Relaxed structures: Pnma Ni2Si(100) on I41/a SrMoO4(112)

2 cells of Ni2Si(100) on 1 of SrMoO4(112), with [001] along [11-1]; the film is strained by +3.1% and +1.0% in the plane and −1.8% along its normal. The learned potential PET-MAD placed the film on the substrate, for up to three pairs of terminations. DFT then relaxed up to 6 Å on each side of the interface, with the rest of the substrate held and the rest of the film rigid, and the same atoms of each slab alone.

The interface (12 Mo, 40 Ni, 48 O, 20 Si and 12 Sr atoms), relaxed in r2SCAN+rVV10:
132
Lattice="7.0636 0 0 0 7.625 0 0 0 44.8" pbc="T T F"
O 0.522 5.955 6.677
O 4.359 6.235 7.513
O 2.208 0.473 7.74
O 4.836 1.513 7.981
Mo 3.812 0.066 8.319
Mo 0.318 5.645 8.332
Sr 3.949 3.903 8.429
Sr 0.229 1.754 8.474
O 6.392 4.139 8.456
O 1.914 5.221 9.028
O 6.707 7.095 9.167
O 2.401 2.352 9.821
O 3.792 7.341 10.078
O 6.489 2.347 10.747
O 4.317 4.214 10.882
O 6.93 5.218 11.34
Mo 2.371 1.927 11.546
Sr 2.366 5.748 11.533
Mo 5.899 3.8 11.576
Sr 5.88 7.59 11.557
O 1.344 0.491 11.742
O 3.966 1.57 12.241
O 1.734 3.344 12.401
O 4.471 6.08 13.038
O 5.847 3.452 13.307
O 1.52 6.187 13.944
O 6.353 0.361 14.096
O 1.91 1.438 14.552
Mo 0.89 0 14.777
Sr 4.422 1.906 14.777
Sr 0.89 3.812 14.777
Mo 4.422 5.719 14.777
O 3.402 4.281 15.002
O 6.023 5.358 15.459
O 3.792 7.156 15.61
O 6.529 2.267 16.247
O 0.841 7.264 16.517
O 3.578 2.375 17.154
O 1.347 4.173 17.305
O 3.968 5.25 17.762
Sr 2.948 0 17.987
Mo 6.48 1.906 17.987
Mo 2.948 3.812 17.987
Sr 6.48 5.719 17.987
O 5.46 0.469 18.212
O 1.017 1.545 18.668
O 5.85 3.344 18.82
O 1.523 6.08 19.457
O 2.899 3.452 19.726
O 5.668 6.207 20.401
O 3.417 0.329 20.509
O 6.025 1.438 20.989
Mo 5.007 0.006 21.23
Sr 1.48 1.911 21.17
Sr 4.996 3.81 21.177
Mo 1.478 5.737 21.199
O 0.46 4.302 21.453
O 3.077 5.354 21.859
O 0.897 7.183 22.054
O 3.557 2.194 22.593
O 4.972 7.276 22.974
O 0.73 2.386 23.545
O 5.507 4.357 23.622
O 1.024 5.31 24.16
Mo 0.018 3.85 24.274
Sr 0.123 0.106 24.445
Mo 3.666 1.898 24.351
Sr 3.504 5.688 24.369
O 5.364 1.786 24.767
O 2.723 0.409 24.881
O 2.957 3.365 25.094
O 6.973 3.656 26.081
Ni 2.962 0.033 26.847
Ni 3.058 3.696 26.957
Si 0.825 3.749 27.586
Si 4.223 5.682 27.644
Ni 5.515 7.542 27.575
Ni 5.48 3.757 27.653
Si 0.757 7.568 27.676
Si 4.253 1.82 27.851
Ni 1.978 5.66 28.18
Ni 1.946 1.852 28.278
Ni 6.594 1.829 28.761
Ni 6.634 5.652 28.756
Ni 3.589 7.522 29.193
Ni 3.608 3.783 29.254
Ni 1.124 3.755 29.877
Si 5.869 3.753 29.95
Si 5.867 7.548 29.932
Ni 1.138 7.56 29.913
Si 2.398 5.649 30.403
Si 2.389 1.852 30.458
Ni 4.684 1.827 30.582
Ni 4.697 5.664 30.609
Ni 0.102 1.852 31.186
Ni 0.117 5.654 31.191
Ni 3.048 3.754 31.637
Ni 3.05 7.557 31.623
Ni 5.531 3.745 32.266
Ni 5.531 7.557 32.266
Si 0.783 3.754 32.4
Si 0.783 7.566 32.4
Si 4.314 1.847 32.852
Si 4.314 5.66 32.852
Ni 1.998 1.84 32.984
Ni 1.998 5.652 32.984
Ni 6.608 1.841 33.566
Ni 6.608 5.653 33.566
Ni 3.605 3.752 34.032
Ni 3.605 7.565 34.032
Ni 1.173 3.756 34.672
Si 5.927 3.751 34.715
Ni 1.173 7.568 34.672
Si 5.927 7.564 34.715
Ni 4.689 1.845 35.301
Si 2.38 1.85 35.282
Si 2.38 5.663 35.282
Ni 4.689 5.657 35.301
Ni 0.078 1.852 35.924
Ni 0.078 5.665 35.924
Ni 3.068 3.756 36.507
Ni 3.068 7.569 36.507
Ni 5.481 3.755 36.934
Ni 5.481 7.568 36.934
Si 0.671 3.755 37.447
Si 0.671 7.567 37.447
Ni 1.927 1.848 37.591
Si 4.232 1.851 37.558
Ni 1.927 5.661 37.591
Si 4.232 5.663 37.558
Ni 6.474 1.849 38.169
Ni 6.474 5.661 38.169

The slab of I41/a SrMoO4(112) alone (12 Mo, 48 O and 12 Sr atoms), relaxed in r2SCAN+rVV10:
72
Lattice="7.0636 0 0 0 7.625 0 0 0 33.6" pbc="T T F"
O 0.522 5.955 7.093
O 4.359 6.235 7.93
O 2.208 0.473 8.157
O 4.836 1.513 8.397
Mo 3.812 0.066 8.736
Mo 0.318 5.645 8.749
Sr 3.949 3.903 8.846
Sr 0.229 1.754 8.89
O 6.392 4.139 8.873
O 1.914 5.221 9.444
O 6.707 7.095 9.584
O 2.401 2.352 10.238
O 3.792 7.341 10.495
O 6.489 2.347 11.163
O 4.317 4.214 11.299
O 6.93 5.218 11.757
Sr 2.366 5.748 11.95
Mo 2.371 1.927 11.963
Mo 5.899 3.8 11.993
Sr 5.88 7.59 11.974
O 1.344 0.491 12.159
O 3.966 1.57 12.658
O 1.734 3.344 12.817
O 4.471 6.08 13.455
O 5.847 3.452 13.724
O 1.52 6.187 14.361
O 6.353 0.361 14.513
O 1.91 1.438 14.969
Mo 0.89 0 15.194
Sr 4.422 1.906 15.194
Sr 0.89 3.812 15.194
Mo 4.422 5.719 15.194
O 3.402 4.281 15.419
O 6.023 5.358 15.875
O 3.792 7.156 16.027
O 6.529 2.267 16.664
O 0.841 7.264 16.933
O 3.578 2.375 17.571
O 1.347 4.173 17.722
O 3.968 5.25 18.178
Sr 2.948 0 18.404
Mo 6.48 1.906 18.404
Mo 2.948 3.812 18.404
Sr 6.48 5.719 18.404
O 5.46 0.469 18.629
O 1.017 1.545 19.085
O 5.85 3.344 19.236
O 1.523 6.08 19.874
O 2.899 3.452 20.143
O 5.631 6.192 20.782
O 3.394 0.333 20.938
O 6.019 1.417 21.431
Sr 1.487 1.941 21.625
Sr 5.002 3.792 21.647
Mo 1.465 5.734 21.607
Mo 4.99 7.609 21.633
O 0.437 4.315 21.848
O 3.048 5.326 22.301
O 0.87 7.188 22.435
O 3.584 2.198 23.084
O 4.957 7.188 23.358
O 0.655 2.423 24.006
O 5.454 4.315 24.148
Sr 0.074 0.142 24.715
O 0.985 5.384 24.705
Mo 3.561 1.84 24.843
Mo 7.052 3.881 24.838
Sr 3.419 5.626 24.755
O 2.533 0.397 25.181
O 5.164 1.443 25.43
O 3.003 3.287 25.657
O 6.849 3.587 26.498

The strained slab of Pnma Ni2Si(100) alone (40 Ni and 20 Si atoms), relaxed in r2SCAN+rVV10:
60
Lattice="7.0636 0 0 0 7.625 0 0 0 25.6" pbc="T T F"
Ni 2.94 3.745 7.205
Ni 2.94 7.558 7.205
Si 0.722 3.745 7.792
Ni 5.464 3.745 7.816
Si 0.722 7.558 7.792
Ni 5.464 7.557 7.816
Si 4.181 1.839 7.85
Si 4.181 5.651 7.85
Ni 1.926 1.839 8.427
Ni 1.926 5.652 8.427
Ni 6.57 1.839 8.887
Ni 6.57 5.651 8.887
Ni 3.625 3.745 9.463
Ni 3.625 7.557 9.463
Ni 1.13 3.746 10.057
Si 5.876 3.745 10.13
Ni 1.13 7.558 10.057
Si 5.876 7.557 10.13
Si 2.407 1.838 10.608
Si 2.407 5.651 10.608
Ni 4.696 1.838 10.789
Ni 4.696 5.65 10.789
Ni 0.107 1.841 11.34
Ni 0.107 5.654 11.34
Ni 3.017 3.743 11.831
Ni 3.017 7.555 11.831
Ni 5.51 3.74 12.445
Ni 5.51 7.552 12.445
Si 0.762 3.748 12.579
Si 0.762 7.561 12.579
Si 4.293 1.842 13.031
Si 4.293 5.655 13.031
Ni 1.977 1.834 13.163
Ni 1.977 5.647 13.163
Ni 6.587 1.836 13.745
Ni 6.587 5.648 13.745
Ni 3.584 3.747 14.211
Ni 3.584 7.559 14.211
Si 5.907 3.746 14.894
Ni 1.152 3.75 14.85
Ni 1.152 7.563 14.85
Si 5.907 7.558 14.894
Si 2.359 1.845 15.461
Ni 4.668 1.84 15.479
Si 2.359 5.657 15.461
Ni 4.668 5.652 15.479
Ni 0.057 1.847 16.103
Ni 0.057 5.659 16.103
Ni 3.047 3.751 16.685
Ni 3.047 7.564 16.685
Ni 5.46 3.75 17.112
Ni 5.46 7.563 17.112
Si 0.65 3.75 17.625
Si 0.65 7.562 17.625
Si 4.211 1.845 17.736
Si 4.211 5.658 17.736
Ni 1.906 1.843 17.769
Ni 1.906 5.655 17.769
Ni 6.453 1.843 18.348
Ni 6.453 5.656 18.348

The interface (12 Mo, 40 Ni, 48 O, 20 Si and 12 Sr atoms), relaxed in r2SCAN+rVV10:
132
Lattice="7.0636 0 0 0 7.625 0 0 0 44.8" pbc="T T F"
O 0.522 5.955 6.861
O 4.359 6.235 7.697
O 2.208 0.473 7.925
O 4.836 1.513 8.165
Mo 3.812 0.066 8.503
Mo 0.318 5.645 8.516
Sr 3.949 3.903 8.613
O 6.392 4.139 8.64
Sr 0.229 1.754 8.658
O 1.914 5.221 9.212
O 6.707 7.095 9.351
O 2.401 2.352 10.005
O 3.792 7.341 10.262
O 6.489 2.347 10.931
O 4.317 4.214 11.066
O 6.93 5.218 11.524
Mo 2.371 1.927 11.73
Sr 2.366 5.748 11.717
Sr 5.88 7.59 11.741
Mo 5.899 3.8 11.76
O 1.344 0.491 11.926
O 3.966 1.57 12.425
O 1.734 3.344 12.585
O 4.471 6.08 13.222
O 5.847 3.452 13.491
O 1.52 6.187 14.129
O 6.353 0.361 14.28
O 1.91 1.438 14.736
Mo 0.89 0 14.961
Sr 4.422 1.906 14.961
Sr 0.89 3.812 14.961
Mo 4.422 5.719 14.961
O 3.402 4.281 15.186
O 6.023 5.358 15.643
O 3.792 7.156 15.794
O 6.529 2.267 16.432
O 0.841 7.264 16.701
O 3.578 2.375 17.338
O 1.347 4.173 17.49
O 3.968 5.25 17.946
Sr 2.948 0 18.171
Mo 6.48 1.906 18.171
Mo 2.948 3.812 18.171
Sr 6.48 5.719 18.171
O 5.46 0.469 18.396
O 1.017 1.545 18.852
O 5.85 3.344 19.004
O 1.523 6.08 19.641
O 2.899 3.452 19.91
O 5.666 6.222 20.592
O 3.431 0.38 20.697
O 6.021 1.458 21.177
Sr 4.977 3.816 21.312
Mo 5.01 0.022 21.423
Sr 1.482 1.939 21.355
Mo 1.491 5.771 21.392
O 0.484 4.309 21.666
O 3.116 5.429 22.001
O 0.888 7.253 22.161
O 3.548 2.208 22.867
O 4.972 7.327 23.178
O 5.524 4.388 23.631
O 0.755 2.408 23.758
O 1.178 5.429 24.091
Mo 0.093 4.008 24.242
Sr 0.169 0.117 24.586
Mo 3.607 1.884 24.613
Sr 3.599 5.674 24.593
O 5.323 1.744 25.12
O 2.693 0.381 25.159
O 2.956 3.365 25.381
O 6.886 4.018 25.984
Ni 5.723 1.689 26.963
Ni 5.953 5.458 26.974
Ni 2.675 7.523 27.146
Ni 2.738 3.565 27.267
Si 4.942 7.375 27.794
Ni 0.251 3.601 27.932
Si 4.932 3.596 28.028
Si 1.517 5.574 28.033
Ni 0.196 7.425 27.955
Si 1.482 1.684 28.167
Ni 3.792 5.538 28.478
Ni 3.774 1.669 28.614
Ni 6.268 1.716 29.237
Ni 6.275 5.506 29.297
Ni 2.152 7.389 29.55
Ni 2.165 3.66 29.58
Ni 4.677 7.423 30.178
Ni 4.661 3.616 30.284
Si 7.008 3.608 30.355
Si 6.998 7.426 30.369
Si 3.4 5.531 30.726
Si 3.419 1.698 30.81
Ni 1.126 1.702 31.005
Ni 1.11 5.521 31.032
Ni 5.677 1.697 31.608
Ni 5.643 5.539 31.626
Ni 2.763 3.623 31.998
Ni 2.774 7.414 31.984
Ni 0.262 3.61 32.67
Ni 0.262 7.422 32.67
Si 5.01 3.619 32.804
Si 5.01 7.431 32.804
Si 1.479 1.713 33.256
Si 1.479 5.525 33.256
Ni 3.793 1.703 33.401
Ni 3.793 5.515 33.401
Ni 6.241 1.704 34.001
Ni 6.241 5.516 34.001
Ni 2.2 3.619 34.412
Ni 2.2 7.431 34.412
Ni 4.62 3.614 35.098
Ni 4.62 7.426 35.098
Si 6.938 3.614 35.157
Si 6.938 7.427 35.157
Ni 1.097 1.709 35.654
Si 3.427 1.709 35.698
Ni 1.097 5.522 35.654
Si 3.427 5.522 35.698
Ni 5.782 1.709 36.473
Ni 5.782 5.521 36.473
Ni 2.613 3.616 36.883
Ni 2.613 7.429 36.883
Ni 0.222 3.618 37.396
Ni 0.222 7.431 37.396
Si 4.946 3.614 37.524
Si 4.946 7.427 37.524
Si 1.501 1.711 37.877
Si 1.501 5.523 37.877
Ni 3.789 1.708 37.98
Ni 3.789 5.521 37.98

The strained slab of Pnma Ni2Si(100) alone (40 Ni and 20 Si atoms), relaxed in r2SCAN+rVV10:
60
Lattice="7.0636 0 0 0 7.625 0 0 0 24" pbc="T T F"
Ni 6.021 1.698 6.487
Ni 6.021 5.511 6.487
Ni 2.653 3.605 6.806
Ni 2.653 7.418 6.806
Si 4.937 3.605 7.197
Si 4.937 7.417 7.197
Si 1.427 1.698 7.359
Si 1.427 5.511 7.359
Ni 0.192 3.604 7.548
Ni 0.192 7.417 7.548
Ni 3.784 1.699 7.922
Ni 3.784 5.511 7.922
Ni 6.247 1.698 8.775
Ni 6.247 5.51 8.775
Ni 2.103 3.603 9.134
Ni 2.103 7.415 9.134
Ni 4.64 3.605 9.583
Ni 4.64 7.417 9.583
Si 6.949 3.603 9.894
Si 6.949 7.416 9.894
Si 3.368 1.697 10.154
Si 3.368 5.509 10.154
Ni 1.09 1.696 10.545
Ni 1.09 5.508 10.545
Ni 5.594 1.701 11.092
Ni 5.594 5.514 11.092
Ni 2.814 3.601 11.489
Ni 2.814 7.413 11.489
Ni 0.274 3.599 12.163
Ni 0.274 7.412 12.163
Si 5.023 3.608 12.297
Si 5.023 7.42 12.297
Si 1.492 1.702 12.749
Si 1.492 5.514 12.749
Ni 3.806 1.692 12.894
Ni 3.806 5.504 12.894
Ni 6.254 1.693 13.494
Ni 6.254 5.505 13.494
Ni 2.213 3.608 13.905
Ni 2.213 7.42 13.905
Ni 4.633 3.603 14.591
Si 6.951 3.603 14.65
Ni 4.633 7.415 14.591
Si 6.951 7.416 14.65
Ni 1.11 1.699 15.147
Ni 1.11 5.511 15.147
Si 3.44 1.698 15.191
Si 3.44 5.511 15.191
Ni 5.795 1.698 15.966
Ni 5.795 5.51 15.966
Ni 2.626 3.605 16.376
Ni 2.626 7.418 16.376
Ni 0.234 3.607 16.889
Ni 0.234 7.42 16.889
Si 4.959 3.603 17.017
Si 4.959 7.416 17.017
Si 1.514 1.7 17.37
Si 1.514 5.513 17.37
Ni 3.801 1.697 17.474
Ni 3.801 5.51 17.474

The interface (12 Mo, 40 Ni, 48 O, 20 Si and 12 Sr atoms), relaxed in r2SCAN+rVV10:
132
Lattice="7.0636 0 0 0 7.625 0 0 0 44.8" pbc="T T F"
O 0.522 5.955 6.605
O 4.359 6.235 7.441
O 2.208 0.473 7.668
O 4.836 1.513 7.909
Mo 3.812 0.066 8.247
Mo 0.318 5.645 8.26
Sr 0.229 1.754 8.401
Sr 3.949 3.903 8.357
O 6.392 4.139 8.384
O 1.914 5.221 8.956
O 6.707 7.095 9.095
O 2.401 2.352 9.749
O 3.792 7.341 10.006
O 6.489 2.347 10.674
O 4.317 4.214 10.81
O 6.93 5.218 11.268
Mo 2.371 1.927 11.474
Mo 5.899 3.8 11.504
Sr 2.366 5.748 11.461
Sr 5.88 7.59 11.485
O 1.344 0.491 11.67
O 3.966 1.57 12.169
O 1.734 3.344 12.328
O 4.471 6.08 12.966
O 5.847 3.452 13.235
O 1.52 6.187 13.872
O 6.353 0.361 14.024
O 1.91 1.438 14.48
Mo 0.89 0 14.705
Sr 4.422 1.906 14.705
Sr 0.89 3.812 14.705
Mo 4.422 5.719 14.705
O 3.402 4.281 14.93
O 6.023 5.358 15.386
O 3.792 7.156 15.538
O 6.529 2.267 16.175
O 0.841 7.264 16.444
O 3.578 2.375 17.082
O 1.347 4.173 17.233
O 3.968 5.25 17.689
Sr 2.948 0 17.915
Mo 6.48 1.906 17.915
Mo 2.948 3.812 17.915
Sr 6.48 5.719 17.915
O 5.46 0.469 18.14
O 1.017 1.545 18.596
O 5.85 3.344 18.747
O 1.523 6.08 19.385
O 2.899 3.452 19.654
O 5.676 6.212 20.311
O 3.428 0.362 20.43
O 6.026 1.456 20.916
Mo 5.017 0.014 21.141
Sr 1.495 1.94 21.082
Sr 4.973 3.821 21.085
Mo 1.481 5.775 21.137
O 0.459 4.332 21.47
O 3.088 5.413 21.775
O 0.901 7.253 21.919
O 3.539 2.259 22.574
O 4.982 7.279 22.878
O 0.77 2.414 23.423
O 5.494 4.393 23.463
Mo 0.076 3.971 23.983
O 1.106 5.436 23.961
Sr 0.119 0.185 24.285
Mo 3.592 1.948 24.334
Sr 3.533 5.735 24.355
O 2.661 0.465 24.84
O 5.252 1.692 24.785
O 3.004 3.418 25.174
O 6.961 3.76 25.752
Ni 2.728 0.065 27.105
Ni 2.788 3.817 27.15
Si 0.404 0.023 27.438
Si 0.456 3.836 27.353
Si 3.891 5.761 27.692
Si 3.886 1.924 27.833
Ni 6.218 1.916 27.929
Ni 6.215 5.766 27.882
Ni 1.588 5.727 28.303
Ni 1.562 1.949 28.363
Ni 4.702 0.015 28.776
Ni 4.709 3.855 28.779
Si 2.388 0.02 29.493
Si 2.4 3.844 29.533
Ni 0.061 0.021 29.642
Ni 0.057 3.841 29.566
Si 5.877 1.935 30.116
Si 5.881 5.741 30.1
Ni 3.541 1.927 30.198
Ni 3.561 5.752 30.163
Ni 1.11 1.949 30.842
Ni 1.126 5.724 30.825
Ni 5.2 0.025 31.249
Ni 5.2 3.841 31.241
Ni 2.719 0.018 31.825
Ni 2.725 3.838 31.845
Si 0.43 0.018 32.048
Si 0.423 3.838 32.038
Si 3.932 1.938 32.48
Si 3.932 5.751 32.48
Ni 6.247 1.93 32.612
Ni 6.247 5.743 32.612
Ni 1.646 1.903 33.251
Ni 1.646 5.715 33.251
Ni 4.596 0.029 33.634
Ni 4.596 3.841 33.634
Ni 0.028 0.02 34.256
Ni 0.028 3.832 34.256
Si 2.336 0.013 34.464
Si 2.336 3.825 34.464
Si 5.875 1.928 34.866
Si 5.875 5.741 34.866
Ni 3.555 1.925 35.081
Ni 3.555 5.738 35.081
Ni 1.055 1.929 35.628
Ni 1.055 5.741 35.628
Ni 5.14 0.021 35.962
Ni 5.14 3.834 35.962
Ni 2.687 0.02 36.735
Ni 2.687 3.832 36.735
Ni 6.187 1.927 37.225
Ni 6.187 5.739 37.225
Si 0.367 0.021 37.273
Si 0.367 3.834 37.273
Si 3.864 1.928 37.436
Si 3.864 5.74 37.436
Ni 1.589 1.926 37.927
Ni 1.589 5.738 37.927
Ni 4.871 0.022 38.239
Ni 4.871 3.834 38.239

The strained slab of Pnma Ni2Si(100) alone (40 Ni and 20 Si atoms), relaxed in r2SCAN+rVV10:
60
Lattice="7.0636 0 0 0 7.625 0 0 0 24" pbc="T T F"
Si 0.321 0.026 6.589
Ni 2.645 0.025 6.555
Si 0.321 3.838 6.589
Ni 2.645 3.838 6.555
Si 3.848 1.932 6.943
Si 3.848 5.744 6.943
Ni 6.18 1.932 7.055
Ni 6.18 5.744 7.055
Ni 1.503 1.931 7.577
Ni 1.503 5.744 7.577
Ni 4.69 0.026 7.968
Ni 4.691 3.838 7.968
Ni 0.028 0.025 8.823
Si 2.349 0.025 8.83
Ni 0.028 3.837 8.824
Si 2.349 3.837 8.83
Si 5.848 1.931 9.294
Si 5.848 5.743 9.294
Ni 3.537 1.931 9.412
Ni 3.537 5.744 9.412
Ni 1.091 1.931 10.062
Ni 1.091 5.744 10.062
Ni 5.185 0.024 10.468
Ni 5.185 3.837 10.468
Ni 2.707 0.021 11.096
Ni 2.707 3.834 11.096
Si 0.401 0.022 11.279
Si 0.401 3.834 11.279
Si 3.915 1.938 11.714
Si 3.915 5.75 11.714
Ni 6.23 1.93 11.846
Ni 6.23 5.742 11.846
Ni 1.628 1.902 12.485
Ni 1.628 5.715 12.485
Ni 4.578 0.028 12.868
Ni 4.578 3.841 12.868
Ni 0.01 0.019 13.491
Ni 0.01 3.832 13.491
Si 2.319 0.012 13.698
Si 2.319 3.824 13.698
Si 5.858 1.927 14.101
Si 5.858 5.74 14.101
Ni 3.538 1.924 14.315
Ni 3.538 5.737 14.315
Ni 1.038 1.928 14.862
Ni 1.038 5.74 14.862
Ni 5.123 0.021 15.197
Ni 5.123 3.833 15.197
Ni 2.67 0.019 15.969
Ni 2.67 3.832 15.969
Si 0.349 0.02 16.507
Ni 6.17 1.926 16.459
Si 0.349 3.833 16.507
Ni 6.17 5.738 16.459
Si 3.846 1.927 16.67
Si 3.846 5.739 16.67
Ni 1.571 1.925 17.161
Ni 1.571 5.737 17.161
Ni 4.854 0.021 17.473
Ni 4.854 3.834 17.473
